Relaxed structures: Pm-3m BaSnO3(100) on I-42m Cu2CdSiTe4(001)

2 cells of BaSnO3(100) on 1 of Cu2CdSiTe4(001), with [01-1] along [100]; the film is strained by +4.9% and +4.9% in the plane and −2.4% along its normal. The learned potential PET-MAD placed the film on the substrate, for up to three pairs of terminations. DFT then relaxed up to 6 Å on each side of the interface, with the rest of the substrate held and the rest of the film rigid, and the same atoms of each slab alone.

The interface (10 Ba, 4 Cd, 8 Cu, 30 O, 4 Si, 10 Sn and 16 Te atoms), relaxed in r2SCAN+rVV10:
82
Lattice="6.1193 0 0 0 6.1193 0 0 0 56" pbc="T T F"
Cu 3.054 0.032 6.99
Te 4.938 1.543 6.997
Te 1.202 4.6 6.994
Cd 3.054 3.055 8.534
Si 6.117 0.001 8.629
Te 1.423 1.406 10.203
Te 4.691 4.713 10.198
Cu 3.06 0 11.551
Cu 0 3.06 11.551
Te 4.465 1.655 12.907
Te 1.655 4.465 12.907
Cd 0 0 14.498
Si 3.06 3.06 14.498
Te 1.655 1.655 16.09
Te 4.465 4.465 16.09
Cu 3.06 0 17.445
Cu 0 3.06 17.445
Te 4.714 1.405 18.801
Te 1.405 4.714 18.801
Si 0 0 20.392
Cd 3.06 3.06 20.392
Te 1.405 1.405 21.983
Te 4.714 4.714 21.983
Cu 3.06 0 23.339
Cu 0 3.06 23.339
Te 4.444 1.681 24.678
Te 1.636 4.482 24.705
Cd 6.047 0.032 26.282
Si 3.056 3.085 26.298
Te 1.868 1.407 27.786
Te 4.622 4.322 27.877
Cu 0.252 2.749 29.119
O 5.791 3.263 30.82
O 5.982 0.108 30.927
Sn 4.321 4.67 30.945
Sn 1.487 1.442 30.965
O 2.92 0.003 31.092
O 2.826 3.075 31.05
O 1.222 1.65 32.92
Ba 4.484 1.604 32.89
Ba 1.288 4.572 32.892
O 4.514 4.6 32.928
O 5.938 0.049 34.944
O 2.875 0.051 34.88
Sn 1.353 1.57 34.932
O 2.877 3.107 34.911
Sn 4.404 4.64 34.93
O 5.938 3.106 34.959
O 1.348 1.578 36.933
Ba 4.407 1.578 36.933
Ba 1.348 4.638 36.933
O 4.407 4.638 36.933
O 2.877 0.048 38.945
O 5.937 0.048 38.945
Sn 1.348 1.578 38.945
O 2.877 3.108 38.945
O 5.937 3.108 38.945
Sn 4.407 4.638 38.945
O 1.348 1.578 40.956
Ba 4.407 1.578 40.956
Ba 1.348 4.638 40.956
O 4.407 4.638 40.956
O 2.877 0.048 42.968
O 5.937 0.048 42.968
Sn 1.348 1.578 42.968
O 2.877 3.108 42.968
O 5.937 3.108 42.968
Sn 4.407 4.638 42.968
Ba 4.406 1.576 44.931
Ba 1.347 4.636 44.931
O 1.348 1.576 44.98
O 4.408 4.636 44.98
O 2.878 0.045 46.965
O 5.938 0.046 46.965
Sn 1.35 1.576 47.001
O 2.879 3.106 46.965
O 5.937 3.104 46.965
Sn 4.41 4.636 47.001
Ba 4.412 1.578 48.78
Ba 1.352 4.637 48.78
O 1.346 1.572 48.995
O 4.406 4.632 48.995

The strained slab of Pm-3m BaSnO3(100) alone (10 Ba, 30 O and 10 Sn atoms), relaxed in r2SCAN+rVV10:
50
Lattice="6.1193 0 0 0 6.1193 0 0 0 32" pbc="T T F"
O 6.024 0.132 7
Sn 1.358 1.58 6.977
O 2.806 3.033 7
O 5.865 3.193 7.003
Sn 4.416 4.643 6.977
O 2.963 6.094 6.998
Ba 4.417 1.584 8.908
Ba 1.356 4.642 8.908
O 1.355 1.581 8.959
O 4.411 4.645 8.96
O 2.884 0.055 10.962
O 5.944 0.052 10.96
Sn 1.355 1.583 10.968
O 2.886 3.115 10.96
O 5.945 3.111 10.958
Sn 4.414 4.644 10.968
O 1.354 1.584 12.969
Ba 4.414 1.584 12.969
Ba 1.354 4.644 12.969
O 4.414 4.644 12.969
O 2.884 0.055 14.981
O 5.944 0.055 14.981
Sn 1.354 1.584 14.981
O 2.884 3.114 14.981
O 5.944 3.114 14.981
Sn 4.414 4.644 14.981
O 1.354 1.584 16.993
Ba 4.414 1.584 16.993
Ba 1.354 4.644 16.993
O 4.414 4.644 16.993
O 2.884 0.055 19.005
O 5.944 0.055 19.005
Sn 1.354 1.584 19.005
O 2.884 3.114 19.005
O 5.944 3.114 19.005
Sn 4.414 4.644 19.005
O 1.354 1.583 21.016
Ba 4.413 1.582 20.967
Ba 1.353 4.642 20.967
O 4.414 4.642 21.016
O 2.884 0.051 23.001
O 5.945 0.052 23.002
Sn 1.356 1.582 23.037
O 2.885 3.112 23.002
O 5.944 3.111 23.001
Sn 4.416 4.642 23.037
Ba 4.418 1.584 24.816
Ba 1.359 4.644 24.816
O 1.352 1.579 25.032
O 4.412 4.638 25.032

The interface (10 Ba, 4 Cd, 8 Cu, 30 O, 4 Si, 10 Sn and 16 Te atoms), relaxed in r2SCAN+rVV10:
82
Lattice="6.1193 0 0 0 6.1193 0 0 0 56" pbc="T T F"
Cu 3.054 0.032 7.027
Te 4.938 1.543 7.034
Te 1.202 4.6 7.031
Cd 3.054 3.055 8.571
Si 6.117 0.001 8.666
Te 1.423 1.406 10.24
Te 4.691 4.713 10.235
Cu 3.06 0 11.588
Cu 0 3.06 11.588
Te 4.465 1.655 12.944
Te 1.655 4.465 12.944
Cd 0 0 14.535
Si 3.06 3.06 14.535
Te 1.655 1.655 16.127
Te 4.465 4.465 16.127
Cu 3.06 0 17.482
Cu 0 3.06 17.482
Te 4.714 1.405 18.838
Te 1.405 4.714 18.838
Si 0 0 20.429
Cd 3.06 3.06 20.429
Te 1.405 1.405 22.02
Te 4.714 4.714 22.02
Cu 3.06 0 23.376
Cu 0 3.06 23.376
Te 4.482 1.638 24.725
Te 1.646 4.471 24.725
Si 3.058 3.047 26.294
Cd 6.092 6.079 26.358
Te 1.713 1.614 27.876
Te 4.317 4.522 27.948
Cu 6.037 3.061 29.035
O 0.18 2.75 30.89
O 3.013 6.081 30.953
Ba 3.084 2.811 31.084
Ba 0.149 6.005 31.096
O 4.682 4.414 32.837
O 4.679 1.376 32.932
Sn 0.065 2.893 32.928
O 1.581 4.4 32.912
Sn 3.136 5.945 32.907
O 1.568 1.377 33.026
O 0.019 2.951 34.944
O 3.164 5.902 34.917
Ba 3.13 2.898 34.979
Ba 0.062 5.944 34.98
O 1.594 1.364 36.94
O 4.654 1.364 36.94
Sn 0.064 2.894 36.94
O 1.594 4.424 36.94
O 4.654 4.424 36.94
Sn 3.124 5.954 36.94
O 0.064 2.894 38.952
Ba 3.124 2.894 38.952
Ba 0.064 5.954 38.952
O 3.124 5.954 38.952
O 1.594 1.364 40.964
O 4.654 1.364 40.964
Sn 0.064 2.894 40.964
O 1.594 4.424 40.964
O 4.654 4.424 40.964
Sn 3.124 5.954 40.964
O 0.064 2.894 42.976
Ba 3.124 2.894 42.976
Ba 0.064 5.954 42.976
O 3.124 5.954 42.976
O 1.593 1.363 44.978
O 4.655 1.361 44.977
Sn 0.064 2.891 44.983
O 1.596 4.421 44.977
O 4.652 4.423 44.978
Sn 3.124 5.951 44.983
O 0.064 2.89 46.992
O 3.124 5.95 46.992
Ba 3.124 2.89 47.055
Ba 0.064 5.95 47.055
O 1.595 1.361 48.936
O 4.657 1.36 48.936
O 1.598 4.419 48.936
O 4.655 4.421 48.936
Sn 0.065 2.889 48.976
Sn 3.125 5.949 48.976

The strained slab of Pm-3m BaSnO3(100) alone (10 Ba, 30 O and 10 Sn atoms), relaxed in r2SCAN+rVV10:
50
Lattice="6.1193 0 0 0 6.1193 0 0 0 32" pbc="T T F"
O 0.183 2.753 6.976
O 3.022 6.069 6.976
Ba 3.065 2.814 7.187
Ba 0.129 6.017 7.187
O 4.66 4.413 8.906
O 4.66 1.354 9.005
Sn 0.067 2.887 8.959
O 1.6 4.413 8.99
Sn 3.132 5.941 8.959
O 1.6 1.353 9.096
O 0.026 2.937 10.986
Ba 3.136 2.895 11.027
Ba 0.064 5.937 11.027
O 3.175 5.888 10.986
O 1.6 1.356 12.992
O 4.66 1.356 12.992
Sn 0.07 2.885 12.992
O 1.6 4.415 12.992
O 4.66 4.415 12.992
Sn 3.13 5.945 12.992
O 0.07 2.885 15.004
Ba 3.13 2.885 15.004
Ba 0.07 5.945 15.004
O 3.13 5.945 15.004
O 1.6 1.356 17.015
O 4.66 1.356 17.015
Sn 0.07 2.885 17.015
O 1.6 4.415 17.015
O 4.66 4.415 17.015
Sn 3.13 5.945 17.015
O 0.07 2.885 19.027
Ba 3.13 2.885 19.027
Ba 0.07 5.945 19.027
O 3.13 5.945 19.027
O 1.599 1.355 21.03
O 4.662 1.353 21.029
Sn 0.071 2.883 21.034
O 1.602 4.413 21.029
O 4.659 4.414 21.03
Sn 3.13 5.942 21.034
O 0.071 2.882 23.044
O 3.13 5.942 23.044
Ba 3.13 2.882 23.107
Ba 0.07 5.941 23.107
O 1.601 1.353 24.988
O 4.664 1.351 24.988
Sn 0.071 2.881 25.028
O 1.604 4.411 24.988
O 4.661 4.412 24.988
Sn 3.131 5.94 25.028
